Relaxed structures from a DFT study of the aqueous cleavage of the Si-O bond of SiF3-OB(OH)3⁻ (a cluster model of borosilicate glass) by H3PO4; 3 further explicit waters

They can include metastable forms and fragments. Learned potentials proposed many of the starting structures.

The reactants' complex (1 B, 3 F, 12 H, 11 O, 1 P and 1 Si atoms, charge -1, singlet), relaxed in B3LYP-D4 in a continuum of water:
29
pbc="F F F"
O -3.209 -1.249 1.156
B -1.922 -0.744 0.81
O -1.928 0.707 0.744
O -1.493 -1.353 -0.554
O -0.825 -1.17 1.704
Si -0.048 -0.426 2.851
F 0.823 0.824 2.4
F -1.001 0.138 4
F 0.949 -1.424 3.584
O 0.796 -0.442 -1.205
P 0.652 0.988 -1.717
O 2.076 1.633 -1.971
O -0.169 1.134 -2.966
O 0.067 1.889 -0.534
O 3.663 1.349 0.115
O 2.579 -1.078 0.708
O -2.515 -0.241 -2.687
H -3.229 -2.216 1.17
H -2.777 1.055 0.435
H -2.032 -0.987 -1.33
H -0.531 -1.074 -0.788
H 2.716 1.551 -1.194
H -0.699 1.461 -0.043
H 4.601 1.279 -0.121
H 3.396 0.439 0.407
H 1.902 -0.908 0.001
H 3.089 -1.838 0.394
H -3.228 0.392 -2.512
H -1.707 0.313 -2.857

The products' complex (1 B, 3 F, 12 H, 11 O, 1 P and 1 Si atoms, charge -1, singlet), relaxed in B3LYP-D4 in a continuum of water:
29
pbc="F F F"
O 2.213 -2.281 0.664
B 1.41 -1.093 0.778
O 1.594 -0.325 2.008
O -0.047 -1.677 0.813
O 1.549 -0.138 -0.307
Si -2.101 1.296 -0.323
F -2.947 0.043 -1.058
F -1.131 1.373 -1.653
F -3.414 2.257 -0.372
O 0.395 4.229 1.514
P 0.197 2.828 1.079
O 1.332 2.364 0.096
O -1.185 2.634 0.387
O 0.206 1.805 2.292
O -0.606 -3.001 -1.337
O 0.252 -0.813 -2.702
O -1.816 0.304 0.993
H 3.117 -2.056 0.405
H -1.56 -3.147 -1.434
H -1.365 0.747 1.737
H -0.752 -0.971 0.875
H 0.604 -0.773 -3.604
H 1.638 -0.891 2.792
H -0.381 -2.281 -1.975
H -0.337 -0.041 -2.606
H -0.279 -2.248 0
H 1.221 -0.458 -1.173
H 1.4 1.351 -0.093
H 0.792 0.963 2.202

An intermediate (1 B, 3 F, 12 H, 11 O, 1 P and 1 Si atoms, charge -1, singlet), relaxed in B3LYP-D4 in a continuum of water:
29
pbc="F F F"
O 0.007 -1.039 1.501
B -0.566 0.236 1.068
O -2.066 -0.042 0.642
O -0.599 1.176 2.149
O 0.132 0.632 -0.123
Si 1.042 1.886 -0.599
F -0.2 3.049 -0.261
F 2.004 2.715 0.434
F 0.997 2.367 -2.157
O 4.585 -0.348 -0.5
P 3.105 -0.414 -0.451
O 2.624 -0.634 1.044
O 2.594 -1.654 -1.291
O 2.427 0.852 -1.026
O 0.266 -2.679 -0.615
O -2.833 2.299 -0.275
O -2.159 -1.671 -1.405
H -0.272 -1.31 2.387
H -2.47 0.827 0.323
H -0.85 2.063 1.853
H 1.685 -2.027 -1.064
H 1.651 -0.805 1.213
H -2.867 -2.33 -1.341
H -3.332 2.848 0.349
H 0.351 -3.623 -0.408
H -2.135 -0.685 -0.138
H -1.934 2.694 -0.308
H -1.32 -2.17 -1.255
H 0.134 -2.215 0.254

An intermediate (1 B, 3 F, 12 H, 11 O, 1 P and 1 Si atoms, charge -1, singlet), relaxed in B3LYP-D4 in a continuum of water:
29
pbc="F F F"
O 1.684 -1.576 -0.489
B 0.425 -0.973 -0.936
O 0.757 -0.116 -2.061
O -0.627 -1.947 -1.195
O -0.126 -0.123 0.223
Si -0.549 1.62 0.509
F -1.069 3.182 0.813
F -0.338 1.327 2.149
F -0.942 1.758 -1.122
O 2.818 0.39 0.833
P 2.563 1.756 0.074
O 2.745 1.447 -1.469
O 1.089 2.169 0.273
O 3.526 2.786 0.527
O -0.54 -1.788 2.242
O -3.059 -0.957 -0.694
O -2.353 1.054 0.741
H 1.523 -2.345 0.076
H 2.419 -0.425 0.381
H -0.437 -2.485 -1.977
H -0.264 -0.704 1.024
H -2.594 0.859 1.662
H 0.032 0.511 -2.225
H 0.179 -1.789 2.893
H -0.544 -2.688 1.879
H -2.19 -1.364 -0.966
H -3.483 -0.669 -1.516
H 2.013 0.834 -1.817
H -2.657 0.258 0.17

An intermediate (1 B, 3 F, 12 H, 11 O, 1 P and 1 Si atoms, charge -1, singlet), relaxed in B3LYP-D4 in a continuum of water:
29
pbc="F F F"
O 1.034 -1.226 -0.533
B 0.172 -0.449 -1.546
O 1.117 0.418 -2.21
O -0.572 -1.35 -2.359
O -0.815 0.343 -0.719
Si -1.11 2.122 -0.523
F -1.594 3.723 -0.439
F -2.425 1.689 0.338
F -1.06 2.234 -2.152
O 1.542 0.461 1.279
P 1.704 1.893 0.79
O 2.57 1.888 -0.55
O 0.278 2.426 0.312
O 2.292 2.867 1.747
O -0.235 -3.361 0.391
O -1.949 -1.206 0.994
O -0.486 -0.111 3.01
H 0.587 -2.051 -0.179
H 1.286 -0.61 0.262
H 0.001 -1.845 -2.962
H -1.316 -0.259 -0.056
H -0.843 0.724 3.347
H 0.684 0.972 -2.876
H 0.189 -3.85 1.115
H -0.452 -4.027 -0.281
H -1.491 -2.058 0.836
H -1.514 -0.84 1.807
H 2.136 1.336 -1.267
H 0.27 0.151 2.425

An intermediate (1 B, 3 F, 12 H, 11 O, 1 P and 1 Si atoms, charge -1, singlet), relaxed in B3LYP-D4 in a continuum of water:
29
pbc="F F F"
O 1.107 0.089 -2.645
B 1.232 -0.269 -1.132
O 2.126 0.648 -0.476
O 1.657 -1.622 -1.086
O -0.167 -0.097 -0.614
Si -1.145 1.053 0.588
F -1.971 2.118 1.586
F -1.911 1.715 -0.813
F 0.118 2.164 0.365
O -0.312 0.341 1.972
P 0.828 -0.539 2.512
O 0.792 -1.921 1.733
O 0.785 -0.691 3.988
O 2.221 0.075 2.084
O -0.452 2.037 -3.029
O -1.604 -2.703 1.17
O -2.333 -0.204 0.663
H -0.008 2.899 -2.992
H 1.689 1.51 -0.346
H 1.594 -1.95 -0.172
H -1.022 1.998 -2.224
H -0.143 -2.286 1.552
H 0.511 0.924 -2.834
H -2.09 -3.041 1.938
H 1.964 0.213 -3.088
H -1.98 -1.795 0.989
H -0.716 -0.866 -0.828
H -3.063 -0.075 0.041
H 2.291 0.276 1.097
